Relaxed structures from a DFT study of perovskite SrTiO3 with 2 Sc for Ti and 1 O vacancy in 8 formula units; lowest arrangement found, stress-free

They can include metastable forms, forms that only their symmetry keeps from distorting, and reference structures, such as a clean host or a free molecule. Many lattices were held, and may come from another functional. Learned potentials proposed many of the starting structures, and made any amorphous part.

A crystal, started in the perovskite structure (23 O, 2 Sc, 8 Sr and 6 Ti atoms), loosely relaxed in PBEsol with the lattice free:
39
Lattice="7.8116 -0.0126 -0.0004 -0.0126 7.8555 -0.0029 -0.0004 -0.0029 7.907" pbc="T T T"
O 7.651 1.898 1.793
O 4.066 1.333 1.924
Sc 1.976 1.849 1.91
O 2.207 3.9 1.863
O 0.007 5.544 1.918
Sc 5.817 5.74 1.925
O 3.844 6.173 1.89
O 1.613 7.701 1.94
Ti 5.782 2.073 1.976
O 5.422 3.83 1.988
Ti 1.946 5.84 1.959
O 5.913 1.828 3.848
O 1.895 1.973 3.948
O 1.958 5.789 3.91
O 5.858 6.123 3.923
Sr 0.063 3.871 3.956
Sr 3.795 3.912 3.99
Sr 0.073 7.834 4
Sr 3.863 7.773 3.978
O 3.902 2.104 5.788
O 5.98 3.951 5.807
O -0.001 6.012 5.841
O 2.036 7.823 5.827
O 5.713 0.029 5.909
O 7.794 1.83 5.921
Ti 1.977 1.91 5.866
Ti 5.854 1.864 5.935
O 1.812 3.907 5.899
O 3.892 5.744 5.872
Ti 1.939 5.827 5.901
Ti 5.874 5.833 5.864
O 2.026 1.892 7.766
O 5.763 1.966 7.835
Sr 0.073 3.851 7.828
Sr 3.823 3.888 7.772
O 1.925 5.867 7.801
O 5.884 6.034 7.806
Sr 0.098 7.804 7.765
Sr 3.841 7.754 7.774

A crystal, started in the perovskite structure (23 O, 2 Sc, 8 Sr and 6 Ti atoms), relaxed in PBEsol with the lattice free:
39
Lattice="7.8403 -0.0051 -0.0014 -0.005 7.9084 0 -0.0014 -0.0001 7.8677" pbc="T T T"
O 1.947 5.998 0.011
O 5.827 1.98 0.056
O 5.801 5.526 0.195
O 6.229 0.001 1.941
Ti 5.933 1.814 1.927
Ti 2.06 5.994 1.939
O 1.693 0.001 2.006
Sc 1.924 2.064 1.975
O 4.06 2.065 2.048
O 7.656 2.53 1.963
O 2.19 4.104 1.96
O 7.792 5.721 1.981
Ti 5.975 6.082 1.968
O 3.935 6.291 1.974
O 5.794 5.555 3.763
O 5.921 1.92 3.923
Sr 0.132 0.014 4.03
Sr 3.855 0.084 3.995
O 1.882 1.982 4.005
Sr 3.819 3.939 4.011
Sr 0.052 4.025 3.982
O 1.958 5.946 3.954
Ti 1.961 2.035 5.906
Ti 5.927 1.954 5.851
O 3.895 2.117 5.87
O 6.077 3.807 5.905
O 1.785 3.934 5.929
O 3.835 5.689 5.932
Sc 5.852 5.854 5.906
Ti 1.97 5.979 5.874
O 0.038 6.084 5.916
O 2.126 7.891 5.884
O 5.659 7.9 5.938
O 7.834 1.728 5.951
Sr 3.859 0.054 7.776
O 1.966 1.935 7.819
Sr 3.838 3.906 7.777
Sr 0.042 4.017 7.816
Sr 0.14 7.905 7.776

A crystal, started in the perovskite structure (23 O, 2 Sc, 8 Sr and 6 Ti atoms), relaxed in r2SCAN+rVV10 with the lattice free:
39
Lattice="7.86 -0.0028 -0.0015 -0.0028 7.9164 0.0008 -0.0015 0.0008 7.8786" pbc="T T T"
O 1.952 5.996 0.011
O 5.864 1.997 0.056
O 5.833 5.547 0.19
O 6.199 0.003 1.941
Ti 5.942 1.824 1.933
Ti 2.05 5.986 1.946
Sc 1.934 2.061 1.978
O 4.075 2.105 2.028
O 7.678 2.505 1.976
O 2.161 4.106 1.97
O 7.812 5.748 1.987
Ti 5.983 6.088 1.971
O 3.946 6.237 1.972
O 1.727 7.915 2.001
O 5.821 5.588 3.774
O 5.921 1.933 3.926
Sr 0.121 0.009 4.031
Sr 3.865 0.052 4.007
O 1.909 1.985 4.012
Sr 3.841 3.943 4.018
Sr 0.059 4.014 3.998
O 1.968 5.962 3.96
O 7.855 1.789 5.943
Ti 1.974 2.019 5.914
Ti 5.936 1.962 5.863
O 3.909 2.084 5.893
O 6.043 3.819 5.906
O 1.837 3.948 5.93
O 3.851 5.769 5.939
Sc 5.876 5.865 5.918
Ti 1.973 5.97 5.889
O 0.046 6.062 5.92
O 2.094 7.908 5.901
O 5.731 0.003 5.953
Sr 0.127 0.001 7.781
Sr 3.867 0.038 7.789
O 1.96 1.955 7.827
Sr 3.853 3.92 7.797
Sr 0.05 4 7.821

A crystal, started in the perovskite structure (Sc2Sr8Ti6O23), relaxed in LDA with the lattice free:
{"group": "Pm", "cell": {"a": 7.756, "b": 7.796, "c": 7.828, "beta": 90.08}, "sites": [["O", "1a", 0.2198, 0, 0.5174], ["O", "1a", 0.2791, 0, 0.0002], ["O", "1a", 0.5014, 0, 0.7294], ["O", "1a", 0.5098, 0, 0.2835], ["O", "1a", 0.7253, 0, 0.0014], ["O", "1a", 0.7737, 0, 0.502], ["O", "1a", 0.9944, 0, 0.2278], ["O", "1a", 0.9998, 0, 0.7831], ["O", "1b", 0.0044, 0.5, 0.2775], ["O", "1b", 0.0219, 0.5, 0.6776], ["O", "1b", 0.2026, 0.5, 0.9993], ["O", "1b", 0.4829, 0.5, 0.7413], ["O", "1b", 0.4961, 0.5, 0.2029], ["O", "1b", 0.7178, 0.5, 0.4813], ["O", "1b", 0.7853, 0.5, 0.9999], ["O", "2c", 0.2501, 0.2544, 0.7516], ["O", "2c", 0.2595, 0.2722, 0.299], ["O", "2c", 0.7501, 0.2495, 0.2447], ["O", "2c", 0.7533, 0.2425, 0.7528], ["Sc", "1a", 0.2531, 0, 0.2591], ["Sc", "1b", 0.7552, 0.5, 0.7391], ["Sr", "2c", 0.5086, 0.2416, 0.9902], ["Sr", "2c", 0.512, 0.2398, 0.5039], ["Sr", "2c", 0.9837, 0.2381, 0.9998], ["Sr", "2c", 0.9942, 0.2433, 0.4918], ["Ti", "1a", 0.247, 0, 0.7517], ["Ti", "1a", 0.748, 0, 0.2445], ["Ti", "1a", 0.7524, 0, 0.7438], ["Ti", "1b", 0.2397, 0.5, 0.2304], ["Ti", "1b", 0.2424, 0.5, 0.7697], ["Ti", "1b", 0.7398, 0.5, 0.2425]]}
